Relaxed surfaces of Si5Fe5NiCo9 (Imm2)

Miller indices refer to the conventional cell with roughly a = 4.0 Å, b = 19.8 Å, c = 5.6 Å. A slab's termination, or an adsorbate's site, needn't be the most stable one. Unless it was free, the lattice is the bulk crystal's, which may come from another functional.

A (010) slab (9 Co, 5 Fe, 1 Ni and 5 Si atoms, net moment 25.9 μB), relaxed in RPBE with the first 4 atoms held:
20
Lattice="4.0162 0 0 0 5.66 0 0 0 22.1943" pbc="T T F"
Co 2.008 1.418 11.101
Fe 0 2.833 11.102
Co 2.008 4.238 11.108
Si 0 5.657 11.109
Fe 0 2.827 7.041
Si 0 5.655 7.073
Co 2.008 1.369 7.196
Co 2.008 4.282 7.197
Co 0 1.422 9.119
Si 2.008 2.826 9.058
Co 0 4.232 9.119
Fe 2.008 5.657 9.107
Co 0 1.423 13.105
Si 2.008 2.823 13.144
Co 0 4.231 13.098
Fe 2.008 5.656 13.083
Ni 2.008 1.39 15.038
Co 2.008 4.281 15.009
Si 0 5.647 15.134
Fe 0 2.881 15.192

A (010) slab with H added as an adsorbate (18 Co, 10 Fe, 1 H, 2 Ni and 10 Si atoms, net moment 51.4 μB), relaxed in RPBE with the first 24 atoms held:
41
Lattice="4.0162 5.66 0 -4.0162 5.66 0 0 0 22.1943" pbc="T T F"
Fe 0 2.881 5.752
Si 0 5.647 5.811
Fe 0 8.541 5.752
Si 0 11.307 5.811
Co -2.008 4.281 5.935
Co 2.008 4.281 5.935
Ni -2.008 7.05 5.906
Ni 2.008 7.05 5.906
Co 0 1.423 7.84
Co 0 4.231 7.846
Co 0 7.083 7.84
Si -2.008 8.483 7.8
Si 2.008 8.483 7.8
Co 0 9.891 7.846
Fe -2.008 5.656 7.861
Fe 2.008 5.656 7.861
Fe 0 2.833 9.842
Co -2.008 4.238 9.836
Co 2.008 4.238 9.836
Si 0 5.657 9.835
Co -2.008 7.078 9.843
Co 2.008 7.078 9.843
Fe 0 8.493 9.842
Si 0 11.317 9.835
Co 0 1.425 11.827
Co 0 4.23 11.828
Fe -2.008 5.663 11.838
Fe 2.008 5.651 11.838
Co 0 7.085 11.827
Si -2.008 8.486 11.845
Co 0 9.89 11.828
Si 2.008 8.486 11.884
Co 2.008 4.242 13.744
Co -2.008 4.277 13.737
Co 2.008 7.035 13.737
Co -2.008 7.069 13.744
Fe -0.011 2.827 13.949
Si 0 5.656 13.858
Fe 0.011 8.487 13.949
Si 0 11.316 13.858
H -2.008 8.486 14.755

A (010) slab with H added as an adsorbate (18 Co, 10 Fe, 1 H, 2 Ni and 10 Si atoms, net moment 51.5 μB), relaxed in RPBE with the first 24 atoms held:
41
Lattice="4.0162 5.66 0 -4.0162 5.66 0 0 0 22.1943" pbc="T T F"
Fe 0 2.827 5.791
Si 0 5.655 5.823
Fe 0 8.487 5.791
Si 0 11.315 5.823
Co -2.008 4.282 5.947
Co 2.008 4.282 5.947
Co -2.008 7.029 5.946
Co 2.008 7.029 5.946
Si -2.008 8.486 7.808
Si 2.008 8.486 7.808
Co 0 1.422 7.869
Co 0 4.232 7.869
Fe -2.008 5.657 7.857
Fe 2.008 5.657 7.857
Co 0 7.082 7.869
Co 0 9.892 7.869
Fe 0 2.833 9.852
Co -2.008 4.238 9.858
Co 2.008 4.238 9.858
Si 0 5.657 9.859
Co -2.008 7.078 9.851
Co 2.008 7.078 9.851
Fe 0 8.493 9.852
Si 0 11.317 9.859
Co 0.003 4.224 11.85
Fe -2.008 5.669 11.843
Fe 2.008 5.651 11.837
Si -2.008 8.479 11.845
Co -0.003 9.884 11.85
Co -0.001 1.427 11.859
Co 0.001 7.087 11.859
Si 2.008 8.483 11.887
Co 2.008 4.227 13.745
Co -2.008 4.271 13.743
Ni -2.008 7.079 13.805
Ni 2.008 7.054 13.779
Si 0.007 5.639 13.861
Si -0.007 11.299 13.861
Fe -0.016 2.895 13.99
Fe 0.016 8.555 13.99
H 2.008 2.86 14.798

A (010) slab (18 Co, 10 Fe, 2 Ni and 10 Si atoms, net moment 51.9 μB), relaxed in RPBE with the first 24 atoms held:
40
Lattice="4.0162 5.66 0 -4.0162 5.66 0 0 0 22.1943" pbc="T T F"
Fe 0 2.881 5.752
Si 0 5.647 5.811
Fe 0 8.541 5.752
Si 0 11.307 5.811
Co -2.008 4.281 5.935
Co 2.008 4.281 5.935
Ni -2.008 7.05 5.906
Ni 2.008 7.05 5.906
Co 0 1.423 7.84
Co 0 4.231 7.846
Co 0 7.083 7.84
Si -2.008 8.483 7.8
Si 2.008 8.483 7.8
Co 0 9.891 7.846
Fe -2.008 5.656 7.861
Fe 2.008 5.656 7.861
Fe 0 2.833 9.842
Co -2.008 4.238 9.836
Co 2.008 4.238 9.836
Si 0 5.657 9.835
Co -2.008 7.078 9.843
Co 2.008 7.078 9.843
Fe 0 8.493 9.842
Si 0 11.317 9.835
Co 0 1.422 11.824
Co 0 4.232 11.825
Fe -2.008 5.658 11.835
Fe 2.009 5.656 11.835
Co 0.001 7.082 11.824
Co 0.001 9.892 11.825
Si -2.008 8.486 11.885
Si 2.009 8.486 11.885
Co -2.007 4.283 13.746
Co 2.01 4.28 13.748
Co -2.007 7.031 13.748
Co 2.009 7.028 13.746
Fe 0.001 2.827 13.901
Si 0.001 5.656 13.868
Fe 0.001 8.487 13.9
Si 0.001 11.316 13.868

A (010) slab with OH added as an adsorbate (18 Co, 10 Fe, 1 H, 2 Ni, 1 O and 10 Si atoms, net moment 52.1 μB), relaxed in RPBE with the first 24 atoms held:
42
Lattice="4.0162 5.66 0 -4.0162 5.66 0 0 0 22.1943" pbc="T T F"
Fe 0 2.827 5.791
Si 0 5.655 5.823
Fe 0 8.487 5.791
Si 0 11.315 5.823
Co -2.008 4.282 5.947
Co 2.008 4.282 5.947
Co -2.008 7.029 5.946
Co 2.008 7.029 5.946
Si -2.008 8.486 7.808
Si 2.008 8.486 7.808
Co 0 1.422 7.869
Co 0 4.232 7.869
Fe -2.008 5.657 7.857
Fe 2.008 5.657 7.857
Co 0 7.082 7.869
Co 0 9.892 7.869
Fe 0 2.833 9.852
Co -2.008 4.238 9.858
Co 2.008 4.238 9.858
Si 0 5.657 9.859
Co -2.008 7.078 9.851
Co 2.008 7.078 9.851
Fe 0 8.493 9.852
Si 0 11.317 9.859
Fe 2.013 5.646 11.808
Co 0 7.1 11.823
Co 0.003 1.427 11.868
Si -1.992 2.837 11.883
Si 1.991 2.826 11.887
Co -0.006 4.222 11.876
Fe -2.004 5.635 11.863
Co 0.018 9.889 11.854
Co 1.993 4.293 13.743
Ni 2.011 7.025 13.727
Si 0.015 5.739 13.802
Ni -2.022 7.068 13.779
Co -2.026 4.232 13.851
Fe -0.035 8.532 13.91
Si 0.006 11.294 13.862
Fe 0.013 2.857 14.093
O -1.079 3.542 15.575
H -1.613 2.875 16.041

A (010) slab with OH added as an adsorbate (18 Co, 10 Fe, 1 H, 2 Ni, 1 O and 10 Si atoms, net moment 51.7 μB), relaxed in RPBE with the first 24 atoms held:
42
Lattice="4.0162 5.66 0 -4.0162 5.66 0 0 0 22.1943" pbc="T T F"
Fe 0 2.881 5.752
Si 0 5.647 5.811
Fe 0 8.541 5.752
Si 0 11.307 5.811
Co -2.008 4.281 5.935
Co 2.008 4.281 5.935
Ni -2.008 7.05 5.906
Ni 2.008 7.05 5.906
Co 0 1.423 7.84
Co 0 4.231 7.846
Co 0 7.083 7.84
Si -2.008 8.483 7.8
Si 2.008 8.483 7.8
Co 0 9.891 7.846
Fe -2.008 5.656 7.861
Fe 2.008 5.656 7.861
Fe 0 2.833 9.842
Co -2.008 4.238 9.836
Co 2.008 4.238 9.836
Si 0 5.657 9.835
Co -2.008 7.078 9.843
Co 2.008 7.078 9.843
Fe 0 8.493 9.842
Si 0 11.317 9.835
Co 0.007 1.425 11.831
Fe 2.014 5.651 11.815
Co 0 7.096 11.797
Co 0.018 9.891 11.828
Si -1.992 2.839 11.874
Si 1.992 2.827 11.878
Co -0.003 4.224 11.851
Fe -2.005 5.633 11.867
Co 1.992 4.288 13.729
Co -2.014 7.047 13.735
Co 2.005 7.018 13.69
Co -2.031 4.22 13.835
Si 0.012 5.739 13.793
Si 0.003 11.304 13.846
Fe -0.037 8.482 13.878
Fe 0.009 2.786 14.049
O -1.082 3.484 15.526
H -1.621 2.834 16.009

A (010) slab with OH added as an adsorbate (18 Co, 10 Fe, 1 H, 2 Ni, 1 O and 10 Si atoms, net moment 51.9 μB), relaxed in RPBE with the first 24 atoms held:
42
Lattice="4.0162 5.66 0 -4.0162 5.66 0 0 0 22.1943" pbc="T T F"
Fe 0 2.881 5.752
Si 0 5.647 5.811
Fe 0 8.541 5.752
Si 0 11.307 5.811
Co -2.008 4.281 5.935
Co 2.008 4.281 5.935
Ni -2.008 7.05 5.906
Ni 2.008 7.05 5.906
Co 0 1.423 7.84
Co 0 4.231 7.846
Co 0 7.083 7.84
Si -2.008 8.483 7.8
Si 2.008 8.483 7.8
Co 0 9.891 7.846
Fe -2.008 5.656 7.861
Fe 2.008 5.656 7.861
Fe 0 2.833 9.842
Co -2.008 4.238 9.836
Co 2.008 4.238 9.836
Si 0 5.657 9.835
Co -2.008 7.078 9.843
Co 2.008 7.078 9.843
Fe 0 8.493 9.842
Si 0 11.317 9.835
Co -0.003 1.428 11.841
Si -1.998 2.826 11.85
Co -0.003 4.227 11.842
Fe -2.005 5.649 11.841
Fe 2.011 5.664 11.841
Co 0.012 7.089 11.826
Co 0.013 9.885 11.826
Si 1.999 2.826 11.868
Co -2.017 4.263 13.746
Co 2.012 4.267 13.728
Co -2.004 7.045 13.728
Co 2 7.049 13.745
Si 0.014 5.686 13.828
Si 0.014 11.287 13.829
Fe -0.052 8.487 13.923
Fe 0.066 2.826 13.995
O -1.537 2.828 15.232
H -1.532 2.832 16.202
